Relaxed structures: P63/mmc Nb2AlC(0001) on P6222 NbGe2(0001)

7 cells of Nb2AlC(0001) on 3 of NbGe2(0001), with [1-540] along [1-100]; the film is strained by +4.8% and +4.8% in the plane and −4.5% along its normal. The learned potential PET-MAD placed the film on the substrate, for up to three pairs of terminations. DFT then relaxed up to 6 Å on each side of the interface, with the rest of the substrate held and the rest of the film rigid, and the same atoms of each slab alone.

The interface (14 Al, 14 C, 36 Ge and 46 Nb atoms), relaxed in r2SCAN+rVV10:
110
Lattice="0 8.5856 0 -7.4354 -4.2928 0 0 0 38.4" pbc="T T F"
Ge -7.429 -2.825 6.79
Ge -4.977 -1.47 6.782
Ge -4.951 1.468 6.79
Ge -2.499 2.823 6.782
Ge -2.472 5.761 6.79
Ge -0.02 7.116 6.782
Nb -2.478 0 7.014
Nb -4.956 4.293 7.014
Nb 0.001 4.293 7.014
Ge -3.767 -0.723 9.111
Ge -6.154 0.718 9.118
Ge -1.197 0.718 9.118
Ge -6.245 3.57 9.111
Ge -1.288 3.57 9.111
Ge -3.675 5.01 9.118
Nb -6.2 -2.147 9.165
Nb -3.722 2.145 9.165
Nb -1.243 6.438 9.165
Ge -6.222 -3.592 11.382
Nb -3.718 -2.146 11.382
Ge -6.171 -0.701 11.382
Ge -1.214 -0.701 11.382
Ge -3.743 0.701 11.382
Nb -6.196 2.146 11.382
Nb -1.239 2.146 11.382
Ge -3.692 3.592 11.382
Ge -1.265 4.994 11.382
Ge -7.423 -2.868 13.628
Nb -2.478 0.001 13.642
Ge -7.42 2.888 13.629
Nb -4.956 4.286 13.649
Ge -2.514 5.684 13.632
Ge -4.947 -1.412 13.658
Ge -4.969 1.415 13.664
Ge -2.457 2.896 13.672
Nb -0.004 4.295 13.653
Ge -1.178 0.738 15.832
Nb -1.252 6.411 15.836
Nb -6.189 -2.153 15.931
Ge -3.755 -0.658 15.882
Ge -6.165 0.653 15.918
Nb -3.726 2.161 15.929
Ge -6.235 3.578 15.9
Ge -3.699 4.985 15.933
Ge -1.298 3.646 15.968
Ge -1.268 -0.67 17.945
Nb -3.818 -2.046 18.071
Nb -6.282 2.068 18.079
Nb -1.112 2.12 18.095
Ge -6.249 -0.751 18.347
Ge -3.563 0.836 18.273
Ge -6.213 4.855 18.288
Ge -1.411 5.252 18.315
Ge -3.737 3.523 18.377
Nb -4.478 -0.148 20.481
Nb -0.132 4.772 20.503
Nb -3.311 5.367 20.539
Nb -1.255 7.84 20.503
Nb -6.588 -2.536 20.576
Nb -2.361 2.31 20.589
Nb -5.48 3.023 20.552
C -3.003 -1.359 21.697
C -6.199 -0.736 21.744
C -0.925 1.077 21.721
C -4.13 1.711 21.714
C -7.283 2.348 21.705
C -1.928 4.144 21.717
C -5.114 4.823 21.721
Nb -4.768 -1.964 22.882
Nb -2.682 0.463 22.89
Nb -5.869 1.108 22.87
Nb -0.553 2.924 22.896
Nb -3.741 3.551 22.921
Nb -6.929 4.175 22.894
Nb -1.588 5.996 22.888
Al -6.564 -2.578 25.061
Al -4.44 -0.125 25.061
Al -2.315 2.328 25.061
Al -5.502 2.941 25.061
Al -0.191 4.781 25.061
Al -3.377 5.394 25.061
Al -1.253 7.847 25.061
Nb -4.795 -1.965 27.201
Nb -2.671 0.488 27.201
Nb -5.858 1.102 27.201
Nb -0.547 2.941 27.201
Nb -3.733 3.555 27.201
Nb -6.92 4.168 27.201
Nb -1.609 6.008 27.201
C -3.025 -1.351 28.375
C -6.211 -0.737 28.375
C -0.9 1.102 28.375
C -4.087 1.716 28.375
C -7.274 2.329 28.375
C -1.963 4.168 28.375
C -5.149 4.782 28.375
Nb -6.566 -2.58 29.555
Nb -4.442 -0.127 29.555
Nb -2.317 2.326 29.555
Nb -5.504 2.94 29.555
Nb -0.193 4.779 29.555
Nb -3.38 5.393 29.555
Nb -1.255 7.846 29.555
Al -4.785 -1.967 31.692
Al -2.661 0.486 31.692
Al -5.848 1.099 31.692
Al -0.537 2.939 31.692
Al -3.723 3.552 31.692
Al -6.91 4.165 31.692
Al -1.599 6.005 31.692

The strained slab of P63/mmc Nb2AlC(0001) alone (14 Al, 14 C and 28 Nb atoms), relaxed in r2SCAN+rVV10:
56
Lattice="0 8.5856 0 -7.4354 -4.2928 0 0 0 25.6" pbc="T T F"
Nb -6.558 -2.566 7.241
Nb -4.433 -0.113 7.241
Nb -2.309 2.34 7.241
Nb -5.495 2.954 7.241
Nb -0.184 4.793 7.241
Nb -3.371 5.407 7.241
Nb -1.247 7.86 7.241
C -3.025 -1.35 8.315
C -6.211 -0.737 8.315
C -0.9 1.103 8.315
C -4.087 1.716 8.315
C -7.274 2.33 8.315
C -1.962 4.169 8.315
C -5.149 4.783 8.315
Nb -4.802 -1.973 9.517
Nb -2.678 0.48 9.517
Nb -5.864 1.093 9.517
Nb -0.553 2.933 9.517
Nb -3.74 3.546 9.517
Nb -6.926 4.16 9.517
Nb -1.615 5.999 9.517
Al -6.573 -2.579 11.7
Al -4.449 -0.126 11.7
Al -2.325 2.327 11.7
Al -5.511 2.941 11.7
Al -0.2 4.78 11.7
Al -3.387 5.394 11.7
Al -1.262 7.847 11.7
Nb -4.805 -1.965 13.84
Nb -2.68 0.488 13.84
Nb -5.867 1.101 13.84
Nb -0.556 2.941 13.84
Nb -3.743 3.554 13.84
Nb -6.929 4.167 13.84
Nb -1.618 6.007 13.84
C -3.034 -1.351 15.014
C -6.221 -0.738 15.014
C -0.91 1.102 15.014
C -4.096 1.715 15.014
C -7.283 2.328 15.014
C -1.972 4.168 15.014
C -5.159 4.781 15.014
Nb -6.576 -2.58 16.194
Nb -4.451 -0.127 16.194
Nb -2.327 2.326 16.194
Nb -5.513 2.939 16.194
Nb -0.202 4.779 16.194
Nb -3.389 5.392 16.194
Nb -1.265 7.845 16.194
Al -4.795 -1.968 18.331
Al -2.67 0.485 18.331
Al -5.857 1.099 18.331
Al -0.546 2.938 18.331
Al -3.733 3.551 18.331
Al -6.919 4.165 18.331
Al -1.608 6.004 18.331
